Relaxed surfaces of GaTi6N4 (Cmcm)

Miller indices refer to the conventional cell with roughly a = 3.1 Å, b = 10.1 Å, c = 15.8 Å. A slab's termination, or an adsorbate's site, needn't be the most stable one. Unless it was free, the lattice is the bulk crystal's, which may come from another functional.

A (130) slab (10 Ga, 40 N and 60 Ti atoms), relaxed in r2SCAN:
110
Lattice="6.8743 0 0 0 15.8697 0 0 0 26.1335" pbc="T T F"
Ga 1.115 3.967 7.171
Ti 6.064 2.279 7.711
Ti 3.693 3.967 7.738
Ti 6.064 5.656 7.711
N 4.105 1.916 7.891
N 4.105 6.019 7.891
N 0.016 0.614 8.314
Ti 2.125 1.292 8.304
Ti 2.125 6.643 8.304
N 0.016 7.321 8.314
Ti 4.843 0.033 8.691
Ti 4.843 7.902 8.691
N 2.734 8.532 8.727
N 2.734 15.272 8.727
Ti 0.602 9.108 9.035
N 5.506 9.89 9.045
N 5.506 13.914 9.045
Ti 0.602 14.697 9.035
Ga 1.561 11.902 9.219
Ti 3.53 10.234 9.339
Ti 3.53 13.571 9.339
Ti 5.904 11.902 9.395
Ga 6.071 3.967 9.635
Ti 1.744 3.967 9.823
Ti 4.079 2.353 9.98
Ti 4.079 5.582 9.98
N 2.069 1.912 10.214
N 2.069 6.022 10.214
Ti 0.032 1.298 10.451
Ti 0.032 6.637 10.451
N 4.843 0.619 10.657
N 4.843 7.316 10.657
Ti 2.759 7.944 10.823
Ti 2.759 15.86 10.823
N 0.671 8.553 10.992
N 0.671 15.251 10.992
Ti 5.458 9.21 11.186
Ti 5.458 14.594 11.186
N 3.44 9.868 11.358
N 3.44 13.937 11.358
Ti 1.445 10.328 11.612
Ti 3.788 11.902 11.622
Ti 1.445 13.476 11.612
Ga 6.305 11.902 11.911
Ga 4.003 3.967 11.996
Ti 2.004 2.335 12.195
Ti 6.542 3.967 12.164
Ti 2.004 5.6 12.195
N 0.016 1.933 12.502
N 0.016 6.002 12.502
Ti 4.876 1.275 12.735
Ti 4.876 6.659 12.735
N 2.786 0.626 12.885
N 2.786 7.309 12.885
Ti 0.706 0 13.067
Ti 0.706 7.935 13.067
N 5.501 8.561 13.248
N 5.501 15.243 13.248
Ti 3.411 9.21 13.398
Ti 3.411 14.594 13.398
N 1.397 9.868 13.631
N 1.397 13.937 13.631
Ti 6.283 10.27 13.938
Ti 6.283 13.534 13.938
Ti 1.745 11.902 13.97
Ga 4.284 11.902 14.138
Ga 1.982 3.967 14.222
Ti 6.842 2.394 14.521
Ti 4.499 3.967 14.511
Ti 6.842 5.541 14.521
N 4.847 1.933 14.776
N 4.847 6.002 14.776
Ti 2.829 1.276 14.948
Ti 2.829 6.659 14.948
N 0.741 0.618 15.142
N 0.741 7.317 15.142
Ti 5.528 0.009 15.31
Ti 5.528 7.926 15.31
N 3.444 8.554 15.477
N 3.444 15.251 15.477
Ti 1.38 9.233 15.683
Ti 1.38 14.571 15.683
N 6.218 9.847 15.92
N 6.218 13.957 15.92
Ti 4.208 10.288 16.153
Ti 4.208 13.517 16.153
Ti 6.543 11.902 16.31
Ga 2.216 11.902 16.498
Ti 2.383 3.967 16.738
Ti 4.757 2.299 16.795
Ti 4.757 5.636 16.795
Ga 6.726 3.967 16.914
Ti 0.81 1.173 17.098
N 2.781 1.956 17.088
N 2.781 5.979 17.088
Ti 0.81 6.762 17.098
N 5.553 0.597 17.407
N 5.553 7.338 17.407
Ti 3.444 7.968 17.442
Ti 3.444 15.837 17.442
N 1.396 8.549 17.819
Ti 6.162 9.226 17.829
Ti 6.162 14.578 17.829
N 1.396 15.255 17.819
N 4.182 9.851 18.243
N 4.182 13.954 18.243
Ti 2.223 10.214 18.422
Ti 4.594 11.902 18.395
Ti 2.223 13.59 18.422
Ga 0.298 11.902 18.962

A (130) slab (10 Ga, 40 N and 60 Ti atoms), relaxed in r2SCAN with the first 40 atoms held:
110
Lattice="6.8743 0 0 0 15.8697 0 0 0 25.902" pbc="T T F"
N 0.685 8.553 10.981
N 0.685 15.251 10.981
Ti 5.462 9.193 11.156
Ti 5.462 14.612 11.156
N 3.454 9.853 11.412
N 3.454 13.952 11.412
Ti 1.457 10.261 11.677
Ti 3.79 11.902 11.714
Ti 1.457 13.544 11.677
Ga 4.005 3.967 11.909
Ga 6.338 11.902 11.946
Ti 6.553 3.967 12.14
Ti 2.012 2.326 12.177
Ti 2.012 5.609 12.177
N 0.014 1.918 12.442
N 0.014 6.017 12.442
Ti 4.881 1.258 12.698
Ti 4.881 6.677 12.698
N 2.783 0.618 12.873
N 2.783 7.316 12.873
Ti 0.706 0 13.067
Ti 0.706 7.935 13.067
N 5.503 8.553 13.26
N 5.503 15.251 13.26
Ti 3.406 9.193 13.435
Ti 3.406 14.612 13.435
N 1.398 9.853 13.691
N 1.398 13.952 13.691
Ti 6.275 10.261 13.956
Ti 1.734 11.902 13.993
Ti 6.275 13.544 13.956
Ga 1.949 3.967 14.188
Ga 4.282 11.902 14.225
Ti 4.497 3.967 14.419
Ti 6.83 2.326 14.457
Ti 6.83 5.609 14.457
N 4.833 1.918 14.722
N 4.833 6.017 14.722
Ti 2.825 1.258 14.978
Ti 2.825 6.677 14.978
Ga 1.112 3.967 7.162
Ga 2.06 11.902 7.229
Ti 6.069 2.256 7.679
Ti 3.7 3.967 7.693
Ti 6.069 5.679 7.679
N 4.107 1.911 7.852
N 4.107 6.024 7.852
N 0.024 0.596 8.29
Ti 2.136 1.274 8.279
Ti 2.136 6.661 8.279
N 0.024 7.339 8.29
Ti 4.839 0.009 8.663
Ti 4.839 7.926 8.663
N 2.754 8.535 8.722
N 2.754 15.269 8.722
Ti 0.618 9.131 9.01
Ti 0.618 14.673 9.01
N 5.503 9.884 9.064
N 5.503 13.92 9.064
Ti 3.52 10.266 9.344
Ti 3.52 13.539 9.344
Ti 5.863 11.902 9.372
Ga 6.091 3.967 9.593
Ga 1.498 11.902 9.615
Ti 1.762 3.967 9.809
Ti 4.093 2.346 9.932
Ti 4.093 5.589 9.932
N 2.083 1.907 10.186
N 2.083 6.028 10.186
Ti 0.05 1.299 10.422
Ti 0.05 6.636 10.422
N 4.848 0.613 10.623
N 4.848 7.322 10.623
Ti 2.771 7.943 10.811
Ti 2.771 15.861 10.811
N 0.735 0.607 15.143
N 0.735 7.328 15.143
Ti 5.513 0.009 15.312
Ti 5.513 7.926 15.312
N 3.44 8.554 15.501
N 3.44 15.25 15.501
Ti 1.372 9.229 15.718
Ti 1.372 14.576 15.718
N 6.215 9.846 15.945
N 6.215 13.958 15.945
Ti 4.214 10.277 16.198
Ti 4.214 13.527 16.198
Ti 6.56 11.902 16.445
Ga 2.219 11.902 16.514
Ti 4.736 2.322 16.74
Ti 2.374 3.967 16.715
Ti 4.736 5.613 16.74
Ga 6.724 3.967 16.84
Ti 0.803 1.188 17.097
N 2.767 1.965 17.084
N 2.767 5.97 17.084
Ti 0.803 6.747 17.097
N 5.533 0.626 17.395
N 5.533 7.309 17.395
Ti 3.409 7.961 17.469
Ti 3.409 15.844 17.469
Ti 6.14 9.145 17.818
Ti 6.14 14.66 17.818
N 1.362 8.559 17.856
N 1.362 15.246 17.856
N 4.161 9.831 18.282
N 4.161 13.974 18.282
Ti 2.221 10.259 18.42
Ti 4.596 11.902 18.436
Ti 2.221 13.546 18.42
